Relaxed structures: Im-3m Na(110) on Fm-3m Co2FeGa(100)

4 cells of Na(110) on 3 of Co2FeGa(100), with [001] along [011]; the film is strained by +1.4% and −4.5% in the plane and +2.4% along its normal. The learned potential PET-MAD placed the film on the substrate, for up to three pairs of terminations. DFT then relaxed up to 6 Å on each side of the interface, with the rest of the substrate held and the rest of the film rigid, and the same atoms of each slab alone.

The interface (Co30Fe15Ga15Na16), relaxed in r2SCAN+rVV10:
76
Lattice="3.9973 0 0 0 11.9918 0 0 0 38.4" pbc="T T F"
Ga 0 0 7.173
Fe 1.999 1.999 7.173
Ga 0 3.997 7.173
Fe 1.999 5.996 7.173
Ga 0 7.994 7.173
Fe 1.999 9.993 7.173
Co 1.999 0 8.586
Co 0 1.999 8.586
Co 1.999 3.997 8.586
Co 0 5.996 8.586
Co 1.999 7.994 8.586
Co 0 9.993 8.586
Fe 0 0 10
Ga 1.999 1.999 10
Fe 0 3.997 10
Ga 1.999 5.996 10
Fe 0 7.994 10
Ga 1.999 9.993 10
Co 1.999 0 11.413
Co 0 1.999 11.413
Co 1.999 3.997 11.413
Co 0 5.996 11.413
Co 1.999 7.994 11.413
Co 0 9.993 11.413
Ga 0 0 12.826
Fe 1.999 1.999 12.826
Ga 0 3.997 12.826
Fe 1.999 5.996 12.826
Ga 0 7.994 12.826
Fe 1.999 9.993 12.826
Co 1.999 0 14.239
Co 0 1.999 14.239
Co 1.999 3.997 14.239
Co 0 5.996 14.239
Co 1.999 7.994 14.239
Co 0 9.993 14.239
Ga 2.003 1.999 15.647
Ga 1.997 5.986 15.632
Fe 3.992 7.995 15.638
Ga 1.997 10.002 15.633
Fe 0.003 0.008 15.655
Fe 0.003 3.988 15.655
Co 2.006 0.009 17.102
Co 0.009 1.998 17.113
Co 2.006 3.99 17.102
Co 3.994 5.984 17.071
Co 1.985 7.993 17.058
Co 3.994 10.005 17.071
Fe 1.993 6.004 18.413
Fe 1.994 9.984 18.412
Ga 0.012 0.001 18.541
Fe 2.012 1.999 18.482
Ga 0.013 3.996 18.543
Ga 3.973 7.994 18.468
Co 2.022 4.087 20.043
Co 3.984 6.053 19.97
Co 1.95 7.993 19.988
Co 3.987 9.937 19.969
Co 2.02 11.902 20.041
Co 0.036 1.998 20.078
Na 2.092 2.002 22.319
Na 3.762 8.003 22.311
Na 0.133 4.619 22.398
Na 0.125 11.383 22.391
Na 2.242 4.917 25.429
Na 2.235 10.853 25.399
Na 0.219 1.9 25.451
Na 0.348 7.879 25.628
Na 2.272 1.939 28.556
Na 0.273 4.937 28.556
Na 2.272 7.935 28.556
Na 0.273 10.933 28.556
Na 0.276 1.946 31.52
Na 2.274 4.944 31.52
Na 0.276 7.942 31.52
Na 2.274 10.94 31.52

The strained slab of Im-3m Na(110) alone (Na16), relaxed in r2SCAN+rVV10:
16
Lattice="3.9973 0 0 0 11.9918 0 0 0 22.4" pbc="T T F"
Na 0.284 10.952 6.735
Na 2.279 1.96 6.762
Na 0.278 4.951 6.759
Na 2.293 7.954 6.762
Na 0.277 1.943 9.722
Na 2.268 4.948 9.716
Na 0.285 7.942 9.719
Na 2.265 10.935 9.699
Na 2.279 1.94 12.701
Na 0.281 4.938 12.701
Na 2.279 7.936 12.701
Na 0.281 10.934 12.701
Na 0.283 1.947 15.665
Na 2.282 4.945 15.665
Na 0.283 7.943 15.665
Na 2.282 10.941 15.665

The interface (Co30Fe15Ga15Na16), relaxed in r2SCAN+rVV10:
76
Lattice="3.9973 0 0 0 11.9918 0 0 0 38.4" pbc="T T F"
Co 1.999 0 7.067
Co 0 1.999 7.067
Co 1.999 3.997 7.067
Co 0 5.996 7.067
Co 1.999 7.994 7.067
Co 0 9.993 7.067
Fe 0 0 8.48
Ga 1.999 1.999 8.48
Fe 0 3.997 8.48
Ga 1.999 5.996 8.48
Fe 0 7.994 8.48
Ga 1.999 9.993 8.48
Co 1.999 0 9.894
Co 0 1.999 9.894
Co 1.999 3.997 9.894
Co 0 5.996 9.894
Co 1.999 7.994 9.894
Co 0 9.993 9.894
Ga 0 0 11.307
Fe 1.999 1.999 11.307
Ga 0 3.997 11.307
Fe 1.999 5.996 11.307
Ga 0 7.994 11.307
Fe 1.999 9.993 11.307
Co 1.999 0 12.72
Co 0 1.999 12.72
Co 1.999 3.997 12.72
Co 0 5.996 12.72
Co 1.999 7.994 12.72
Co 0 9.993 12.72
Fe 0 0 14.133
Ga 1.999 1.999 14.133
Fe 0 3.997 14.133
Ga 1.999 5.996 14.133
Fe 0 7.994 14.133
Ga 1.999 9.993 14.133
Co 1.999 0 15.559
Co 0.003 1.998 15.553
Co 2.001 3.996 15.557
Co 3.997 5.996 15.55
Co 1.996 7.996 15.557
Co 3.995 9.993 15.553
Ga 0.001 0 16.948
Ga 0.005 3.994 16.948
Ga 3.992 7.997 16.948
Fe 2.004 1.998 16.964
Fe 1.998 5.996 16.953
Fe 1.994 9.994 16.964
Co 2 0.001 18.427
Co 0.01 2.001 18.429
Co 2.007 3.991 18.428
Co 3.996 5.996 18.403
Co 1.989 8.002 18.428
Co 3.988 9.989 18.43
Fe 0.002 0 19.682
Fe 0.014 4.004 19.717
Fe 3.983 7.986 19.718
Ga 1.996 5.997 19.807
Ga 2.016 2 19.887
Ga 1.982 9.992 19.885
Na 0.09 1.664 22.292
Na 2.092 4.329 22.279
Na 1.911 7.645 22.299
Na 3.914 10.318 22.278
Na 0.762 5.81 25.334
Na 1.164 11.814 25.337
Na 2.93 2.824 25.512
Na 3.018 8.821 25.51
Na 0.972 2.747 28.484
Na 2.971 5.744 28.484
Na 0.972 8.742 28.484
Na 2.971 11.74 28.484
Na 2.974 2.754 31.448
Na 0.975 5.752 31.448
Na 2.974 8.749 31.448
Na 0.975 11.748 31.448
